Relaxed structures: P41212 TeO2(101) on F-43m ErAuSn(100)

2 cells of TeO2(101) on 4 of ErAuSn(100), with [010] along [01-1]; the film is strained by +4.3% and −2.0% in the plane and +0.0% along its normal. The learned potential PET-MAD placed the film on the substrate, for up to three pairs of terminations. DFT then relaxed up to 6 Å on each side of the interface, with the rest of the substrate held and the rest of the film rigid, and the same atoms of each slab alone.

The interface (28 Au, 28 Er, 80 O, 28 Sn and 40 Te atoms), relaxed in r2SCAN+rVV10:
204
Lattice="0 9.3589 0 -9.3589 0 0 0 0 56" pbc="T T F"
Au -2.339 4.676 6.588
Au -7.019 9.355 6.588
Sn -2.345 2.263 7.81
Sn -7.021 2.419 7.807
Sn -7.024 6.942 7.81
Sn -2.342 7.099 7.807
Er -4.481 0.004 7.904
Er -0.207 0.005 7.896
Er -9.16 4.683 7.904
Er -4.886 4.684 7.896
Au -4.681 2.345 9.561
Au -0.002 2.341 9.56
Au -4.681 7.021 9.56
Au -0.001 7.025 9.561
Sn -4.668 0.001 11.248
Sn -0.012 0.001 11.248
Er -7.02 2.338 11.239
Er -2.34 2.343 11.24
Sn -9.347 4.68 11.248
Sn -4.692 4.68 11.248
Er -7.019 7.022 11.24
Er -2.34 7.017 11.239
Au -7.019 0 12.929
Au -2.34 0 12.929
Au -7.019 4.679 12.929
Au -2.34 4.679 12.929
Er -4.679 0 14.584
Er 0 0 14.584
Sn -7.019 2.34 14.584
Sn -2.34 2.34 14.584
Er -4.679 4.679 14.584
Er 0 4.679 14.584
Sn -7.019 7.019 14.584
Sn -2.34 7.019 14.584
Au -4.679 2.34 16.238
Au 0 2.34 16.238
Au -4.679 7.019 16.238
Au 0 7.019 16.238
Sn -4.679 0 17.893
Sn 0 0 17.893
Er -7.019 2.34 17.893
Er -2.34 2.34 17.893
Sn -4.679 4.679 17.893
Sn 0 4.679 17.893
Er -7.019 7.019 17.893
Er -2.34 7.019 17.893
Au -7.019 0 19.547
Au -2.34 0 19.547
Au -7.019 4.679 19.547
Au -2.34 4.679 19.547
Er -4.679 0 21.201
Er 0 0 21.201
Sn -7.019 2.34 21.201
Sn -2.34 2.34 21.201
Er -4.679 4.679 21.201
Er 0 4.679 21.201
Sn -7.019 7.019 21.201
Sn -2.34 7.019 21.201
Au -4.679 2.34 22.856
Au 0 2.34 22.856
Au -4.679 7.019 22.856
Au 0 7.019 22.856
Sn -4.688 0.006 24.518
Er -7.022 2.346 24.511
Er -2.338 2.362 24.499
Sn -4.693 4.673 24.541
Sn -0.006 4.683 24.54
Er -7.006 7.003 24.506
Er -2.356 7.022 24.503
Sn -9.358 9.348 24.504
Au -6.981 0.008 26.148
Au -2.382 0.013 26.128
Au -7.007 4.686 26.183
Au -2.39 4.7 26.165
Sn -6.888 2.297 27.796
Sn -2.397 2.357 27.755
Sn -7.081 7.003 27.774
Sn -2.345 7.062 27.814
Er -0.041 9.126 27.795
Er -0.1 5.049 27.898
Er -4.585 0.252 28.048
Er -4.606 4.387 28.107
Au -9.332 2.477 28.877
Au -4.713 6.992 29.07
O -9.05 0.132 29.866
O -9.174 5.475 30.099
O -4.426 9.338 30.207
Te -7.202 0.134 30.331
O -4.538 4.275 30.272
Te -7.338 4.945 30.33
O -2.159 1.058 31.135
O -2.271 5.476 31.176
Te -1.236 7.05 31.205
O -6.86 1.663 31.431
Te -1.283 2.701 31.449
O -6.544 6.233 31.514
Te -3.826 0.223 31.962
O -8.085 4.009 32.034
Te -4.072 4.788 32.009
O -7.979 8.549 31.986
O -2.714 8.041 32.2
O -2.9 3.31 32.46
O -5.365 3.396 32.825
O -5.248 8.144 32.82
O -0.352 1.99 32.95
O -0.433 6.643 32.907
Te -7.128 2.772 33.116
Te -6.963 7.455 33.151
Te -0.785 0.428 34.349
Te -0.807 5.15 34.323
O -2.571 1.038 34.429
O -7.308 4.419 34.492
O -2.603 5.734 34.454
O -7.295 9.087 34.48
O -5.215 1.323 35.025
O -5.21 6.01 35.01
Te -3.807 7.231 35.348
Te -3.826 2.552 35.359
O -9.208 1.57 35.507
O -9.208 6.249 35.507
O -1.291 3.965 36.027
O -1.291 8.645 36.027
Te -6.624 0.246 36.158
Te -6.624 4.925 36.158
O -5.24 3.679 36.495
O -5.24 8.358 36.495
O -3.14 2.01 37.022
O -7.855 3.313 36.972
O -3.14 6.69 37.022
O -7.855 7.993 36.972
Te -0.302 2.806 37.161
Te -0.302 7.485 37.161
Te -3.489 0.435 38.408
Te -3.489 5.114 38.408
O -5.271 1.068 38.525
O -0.578 4.4 38.52
O -5.271 5.748 38.525
O -0.578 9.079 38.52
O -7.912 1.374 39.088
O -7.912 6.053 39.088
Te -6.465 2.57 39.408
Te -6.465 7.25 39.408
O -2.498 1.57 39.55
O -2.498 6.249 39.55
O -3.94 3.965 40.069
O -3.94 8.645 40.069
Te -9.274 0.246 40.201
Te -9.274 4.925 40.201
O -7.89 3.679 40.538
O -7.89 8.358 40.538
O -1.146 3.313 41.015
O -1.146 7.993 41.015
O -5.79 2.01 41.064
O -5.79 6.69 41.064
Te -2.952 2.806 41.204
Te -2.952 7.485 41.204
Te -6.138 0.435 42.451
Te -6.138 5.114 42.451
O -7.921 1.068 42.567
O -3.228 4.4 42.563
O -7.921 5.748 42.567
O -3.228 9.079 42.563
O -1.202 1.374 43.131
O -1.202 6.053 43.131
Te -9.115 2.57 43.451
Te -9.115 7.25 43.451
O -5.148 1.57 43.592
O -5.148 6.249 43.592
O -6.59 3.965 44.112
O -6.59 8.645 44.112
Te -2.564 0.246 44.243
Te -2.564 4.925 44.243
O -1.145 3.705 44.592
O -1.145 8.384 44.592
O -8.386 2.022 45.109
O -3.832 3.353 45.066
O -8.386 6.701 45.109
O -3.832 8.032 45.066
Te -5.613 2.813 45.265
Te -5.613 7.492 45.265
Te -8.867 0.429 46.446
O -1.224 1.16 46.395
Te -8.867 5.109 46.446
O -1.224 5.84 46.395
O -5.985 4.37 46.693
O -5.985 9.05 46.693
O -3.51 0.594 47.607
O -3.51 5.273 47.607
O -8.03 1.646 47.717
Te -2.588 2.259 47.658
O -8.03 6.325 47.717
Te -2.588 6.938 47.658
O -0.207 4.024 48.065
O -0.207 8.704 48.065
Te -5.307 4.556 48.466
Te -5.307 9.235 48.466
O -4.392 2.908 48.642
O -4.392 7.588 48.642
O -1.485 1.953 49.138
O -1.485 6.633 49.138
Te -8.73 2.736 49.179
O -7.032 3.642 49.245
Te -8.73 7.416 49.179
O -7.032 8.322 49.245

The strained slab of P41212 TeO2(101) alone (80 O and 40 Te atoms), relaxed in r2SCAN+rVV10:
120
Lattice="0 9.3589 0 -9.3589 0 0 0 0 32" pbc="T T F"
Te -7.095 0.35 6.648
O -8.803 1.211 6.566
Te -7.095 5.029 6.648
O -8.803 5.891 6.565
O -4.945 4.244 6.667
O -4.945 8.923 6.668
O -2.096 0.566 7.138
O -2.096 5.245 7.138
Te -1.135 2.174 7.351
Te -1.135 6.853 7.351
O -6.287 1.639 7.749
O -6.286 6.317 7.749
O -7.768 3.918 8.089
Te -3.862 4.567 8.143
O -7.768 8.597 8.089
Te -3.862 9.247 8.144
O -2.887 2.943 8.245
O -2.887 7.622 8.246
O -0.455 1.95 9.105
O -0.456 6.63 9.105
Te -6.932 2.739 9.382
O -5.201 3.413 9.406
Te -6.931 7.418 9.383
O -5.201 8.092 9.407
Te -0.828 0.397 10.54
Te -0.828 5.076 10.54
O -2.615 0.964 10.686
O -7.373 4.341 10.684
O -2.614 5.643 10.686
O -7.372 9.021 10.683
O -5.265 1.283 11.222
O -5.265 5.963 11.222
Te -3.831 2.49 11.538
Te -3.831 7.17 11.538
O -9.23 1.514 11.703
O -9.23 6.193 11.703
O -1.313 3.909 12.222
O -1.313 8.589 12.222
Te -6.647 0.19 12.354
Te -6.647 4.869 12.354
O -5.263 3.623 12.691
O -5.263 8.302 12.691
O -3.163 1.954 13.217
O -7.878 3.257 13.168
O -3.163 6.634 13.217
O -7.878 7.937 13.168
Te -0.325 2.75 13.357
Te -0.325 7.429 13.357
Te -3.511 0.379 14.604
Te -3.511 5.059 14.604
O -5.294 1.012 14.72
O -0.601 4.344 14.716
O -5.294 5.692 14.72
O -0.601 9.024 14.716
O -7.934 1.318 15.284
O -7.934 5.997 15.284
Te -6.488 2.514 15.604
Te -6.488 7.194 15.604
O -2.521 1.514 15.745
O -2.521 6.193 15.745
O -3.963 3.909 16.265
O -3.963 8.589 16.265
Te -9.296 0.19 16.396
Te -9.296 4.869 16.396
O -7.912 3.623 16.733
O -7.912 8.302 16.733
O -1.168 3.257 17.21
O -1.168 7.937 17.21
O -5.812 1.954 17.26
O -5.812 6.634 17.26
Te -2.974 2.75 17.399
Te -2.974 7.429 17.399
Te -6.161 0.379 18.646
Te -6.161 5.059 18.646
O -7.943 1.012 18.763
O -3.25 4.344 18.758
O -7.943 5.692 18.763
O -3.25 9.024 18.758
O -1.225 1.318 19.326
O -1.225 5.997 19.326
Te -9.137 2.514 19.646
Te -9.137 7.194 19.646
O -5.17 1.514 19.788
O -5.17 6.193 19.788
O -6.612 3.909 20.307
O -6.612 8.589 20.307
Te -2.587 0.19 20.439
Te -2.587 4.869 20.439
O -1.168 3.649 20.787
O -1.168 8.328 20.787
O -8.408 1.966 21.305
O -3.855 3.297 21.262
O -8.408 6.645 21.305
O -3.855 7.976 21.262
Te -5.636 2.757 21.46
Te -5.636 7.436 21.46
Te -8.89 0.373 22.642
O -1.247 1.104 22.591
Te -8.89 5.053 22.642
O -1.247 5.784 22.591
O -6.008 4.315 22.888
O -6.008 8.994 22.888
O -3.532 0.538 23.802
O -3.532 5.217 23.802
O -8.052 1.59 23.913
Te -2.611 2.203 23.854
O -8.052 6.269 23.913
Te -2.611 6.883 23.854
O -0.23 3.968 24.261
O -0.23 8.648 24.261
Te -5.329 4.5 24.661
Te -5.329 9.179 24.661
O -4.415 2.852 24.838
O -4.415 7.532 24.838
O -1.507 1.897 25.333
O -1.507 6.577 25.333
Te -8.753 2.681 25.374
O -7.054 3.587 25.44
Te -8.753 7.36 25.374
O -7.054 8.266 25.44
